Relaxed structures: Cs2ThI6

Films of Cs2ThI6 with (10-10) faces were cut to different thicknesses. Each has the bulk's composition, and bare surfaces. Indices refer to the conventional cell of the ordered crystal (P-3m1). The in-plane lattice was held at the bulk's, and all atoms relaxed.

Cs2ThI6 (P-3m1), relaxed in PBEsol:
{"group": "P-3m1", "cell": {"a": 8.366, "c": 6.839}, "sites": [["Cs", "2d", "1/3", "2/3", 0.7651], ["I", "6i", 0.1725, 0.3449, 0.252], ["Th", "1a", 0, 0, 0]]}

Cs2ThI6 (P-3m1), relaxed in r2SCAN+rVV10:
{"group": "P-3m1", "cell": {"a": 8.424, "c": 6.832}, "sites": [["Cs", "2d", "1/3", "2/3", 0.7579], ["I", "6i", 0.1729, 0.3458, 0.2529], ["Th", "1a", 0, 0, 0]]}

The (10-10) surface of Cs2ThI6 (P-3m1), 7.2 Å film, relaxed in HSE06:
9
Lattice="8.6212 0 0 0 7.1685 0 0 0 17.9982" pbc="T T F"
I 4.311 1.838 6.575
Cs 0 1.809 7.071
I 2.092 5.519 7.627
I 6.529 5.519 7.627
Th 4.311 0 8.999
I 2.092 1.649 10.371
I 6.529 1.649 10.371
Cs 0 5.36 10.927
I 4.311 5.331 11.423

The (10-10) surface of Cs2ThI6 (P-3m1), 7.2 Å film, relaxed in PBEsol:
9
Lattice="8.3665 0 0 0 6.8388 0 0 0 17.9982" pbc="T T F"
I 4.183 1.797 6.574
Cs 0 1.728 7.085
I 1.998 5.183 7.648
I 6.368 5.183 7.648
Th 4.183 0 8.999
I 1.998 1.656 10.35
I 6.368 1.656 10.35
Cs 0 5.111 10.913
I 4.183 5.041 11.424

The (10-10) surface of Cs2ThI6 (P-3m1), 7.2 Å film, relaxed in r2SCAN:
9
Lattice="8.5663 0 0 0 7.0121 0 0 0 17.9982" pbc="T T F"
I 4.283 1.807 6.539
Cs 0 1.797 7.036
I 2.064 5.342 7.638
I 6.503 5.342 7.638
Th 4.283 0 8.999
I 2.064 1.67 10.36
I 6.503 1.67 10.36
Cs 0 5.215 10.962
I 4.283 5.205 11.459

The (10-10) surface of Cs2ThI6 (P-3m1), 7.2 Å film, relaxed in r2SCAN+rVV10:
9
Lattice="8.4243 0 0 0 6.8303 0 0 0 17.9982" pbc="T T F"
I 4.212 1.768 6.517
Cs 0 1.731 7.016
I 2.011 5.154 7.651
I 6.413 5.154 7.651
Th 4.212 0 8.999
I 2.011 1.676 10.347
I 6.413 1.676 10.347
Cs 0 5.099 10.982
I 4.212 5.063 11.481

The (10-10) surface of Cs2ThI6 (P-3m1), 14.5 Å film, relaxed in HSE06:
18
Lattice="8.6212 0 0 0 7.1685 0 0 0 25.2433" pbc="T T F"
I 4.311 1.743 6.376
Cs 0 1.81 7.007
I 2.047 5.462 7.607
I 6.574 5.462 7.607
Th 4.311 7.115 8.822
I 2.17 1.682 10.226
I 6.451 1.682 10.226
I 4.311 5.363 11.343
Cs 0 5.573 11.435
Cs 4.311 1.596 13.809
I 0 1.805 13.901
I 2.141 5.487 15.017
I 6.481 5.487 15.017
Th 0 0.054 16.421
I 2.264 1.707 17.636
I 6.357 1.707 17.636
Cs 4.311 5.358 18.236
I 0 5.425 18.867

The (10-10) surface of Cs2ThI6 (P-3m1), 14.5 Å film, relaxed in PBEsol:
18
Lattice="8.3665 0 0 0 6.8388 0 0 0 25.2433" pbc="T T F"
I 4.183 1.76 6.499
Cs 0 1.726 7.117
I 1.961 5.161 7.735
I 6.406 5.161 7.735
Th 4.183 6.834 8.94
I 2.058 1.712 10.321
I 6.309 1.712 10.321
I 4.183 5.096 11.438
Cs 0 5.248 11.432
Cs 4.183 1.591 13.811
I 0 1.743 13.806
I 2.126 5.127 14.922
I 6.241 5.127 14.922
Th 0 0.005 16.303
I 2.223 1.677 17.508
I 6.144 1.677 17.508
Cs 4.183 5.113 18.127
I 0 5.078 18.745

The (10-10) surface of Cs2ThI6 (P-3m1), 14.5 Å film, relaxed in r2SCAN:
18
Lattice="8.5663 0 0 0 7.0121 0 0 0 25.2433" pbc="T T F"
I 4.283 1.762 6.378
Cs 0 1.797 6.987
I 2.027 5.317 7.63
I 6.54 5.317 7.63
Th 4.283 6.995 8.852
I 2.125 1.713 10.248
I 6.441 1.713 10.248
I 4.283 5.246 11.385
Cs 0 5.349 11.415
Cs 4.283 1.663 13.828
I 0 1.766 13.859
I 2.158 5.299 14.995
I 6.408 5.299 14.995
Th 0 0.017 16.392
I 2.257 1.695 17.613
I 6.31 1.695 17.613
Cs 4.283 5.215 18.256
I 0 5.25 18.865

The (10-10) surface of Cs2ThI6 (P-3m1), 14.5 Å film, relaxed in r2SCAN+rVV10:
18
Lattice="8.4243 0 0 0 6.8303 0 0 0 25.2433" pbc="T T F"
I 4.212 1.762 6.419
Cs 0 1.744 7.019
I 1.978 5.154 7.693
I 6.447 5.154 7.693
Th 4.212 0.015 8.907
I 2.062 1.731 10.296
I 6.363 1.731 10.296
I 4.212 5.11 11.436
Cs 0 5.191 11.425
Cs 4.212 1.639 13.818
I 0 1.72 13.807
I 2.151 5.099 14.948
I 6.274 5.099 14.948
Th 0 6.815 16.336
I 2.235 1.676 17.55
I 6.19 1.676 17.55
Cs 4.212 5.086 18.224
I 0 5.069 18.824

The (10-10) surface of Cs2ThI6 (P-3m1), 21.7 Å film, relaxed in HSE06:
27
Lattice="8.6212 0 0 0 7.1685 0 0 0 32.4885" pbc="T T F"
I 4.311 1.772 6.276
Cs 0 1.84 6.907
I 2.047 5.491 7.51
I 6.574 5.491 7.51
Th 4.311 7.146 8.724
I 2.171 1.714 10.124
I 6.45 1.714 10.124
I 4.311 5.4 11.249
Cs 0 5.563 11.315
Cs 4.311 1.606 13.745
I 0 1.76 13.743
I 2.187 5.449 14.963
I 6.434 5.449 14.963
Th 0 0 16.244
I 2.187 1.72 17.525
I 6.434 1.72 17.525
I 0 5.408 18.746
Cs 4.311 5.562 18.743
Cs 0 1.606 21.174
I 4.311 1.769 21.24
I 2.171 5.454 22.365
I 6.45 5.454 22.365
Th 4.311 0.022 23.765
I 2.047 1.678 24.978
I 6.574 1.678 24.978
Cs 0 5.328 25.581
I 4.311 5.396 26.212

The (10-10) surface of Cs2ThI6 (P-3m1), 21.7 Å film, relaxed in PBEsol:
27
Lattice="8.3665 0 0 0 6.8388 0 0 0 32.4885" pbc="T T F"
I 4.183 1.767 6.496
Cs 0 1.734 7.113
I 1.96 5.17 7.74
I 6.406 5.17 7.74
Th 4.183 0.006 8.942
I 2.059 1.729 10.314
I 6.307 1.729 10.314
I 4.183 5.119 11.45
Cs 0 5.251 11.434
Cs 4.183 1.606 13.831
I 0 1.745 13.764
I 2.166 5.126 14.979
I 6.201 5.126 14.979
Th 0 0 16.244
I 2.166 1.713 17.51
I 6.201 1.713 17.51
I 0 5.094 18.725
Cs 4.183 5.233 18.658
I 4.183 1.72 21.039
Cs 0 1.588 21.054
I 2.059 5.11 22.174
I 6.307 5.11 22.174
Th 4.183 6.833 23.547
I 1.96 1.669 24.749
I 6.406 1.669 24.749
Cs 0 5.104 25.375
I 4.183 5.072 25.992

The (10-10) surface of Cs2ThI6 (P-3m1), 21.7 Å film, relaxed in r2SCAN:
27
Lattice="8.5663 0 0 0 7.0121 0 0 0 32.4885" pbc="T T F"
I 4.283 1.769 6.288
Cs 0 1.806 6.897
I 2.027 5.327 7.548
I 6.54 5.327 7.548
Th 4.283 7.008 8.767
I 2.127 1.732 10.155
I 6.439 1.732 10.155
I 4.283 5.27 11.309
Cs 0 5.351 11.326
I 0 1.755 13.728
Cs 4.283 1.678 13.768
I 2.197 5.289 14.962
I 6.37 5.289 14.962
Th 0 0 16.244
I 2.197 1.723 17.527
I 6.37 1.723 17.527
Cs 4.283 5.334 18.721
I 0 5.257 18.761
Cs 0 1.661 21.163
I 4.283 1.742 21.179
I 2.127 5.28 22.334
I 6.439 5.28 22.334
Th 4.283 0.004 23.722
I 2.027 1.685 24.94
I 6.54 1.685 24.94
Cs 0 5.206 25.592
I 4.283 5.243 26.2

The (10-10) surface of Cs2ThI6 (P-3m1), 21.7 Å film, relaxed in r2SCAN+rVV10:
27
Lattice="8.4243 0 0 0 6.8303 0 0 0 32.4885" pbc="T T F"
I 4.212 1.757 6.387
Cs 0 1.742 6.985
I 1.977 5.152 7.669
I 6.447 5.152 7.669
Th 4.212 0.015 8.88
I 2.064 1.74 10.259
I 6.36 1.74 10.259
I 4.212 5.124 11.421
Cs 0 5.196 11.399
I 0 1.744 13.736
Cs 4.212 1.66 13.81
I 2.187 5.112 14.969
I 6.238 5.112 14.969
Th 0 0 16.244
I 2.187 1.718 17.519
I 6.238 1.718 17.519
Cs 4.212 5.17 18.679
I 0 5.086 18.752
Cs 0 1.634 21.089
I 4.212 1.707 21.068
I 2.064 5.09 22.23
I 6.36 5.09 22.23
Th 4.212 6.815 23.609
I 1.977 1.678 24.819
I 6.447 1.678 24.819
Cs 0 5.088 25.503
I 4.212 5.073 26.101
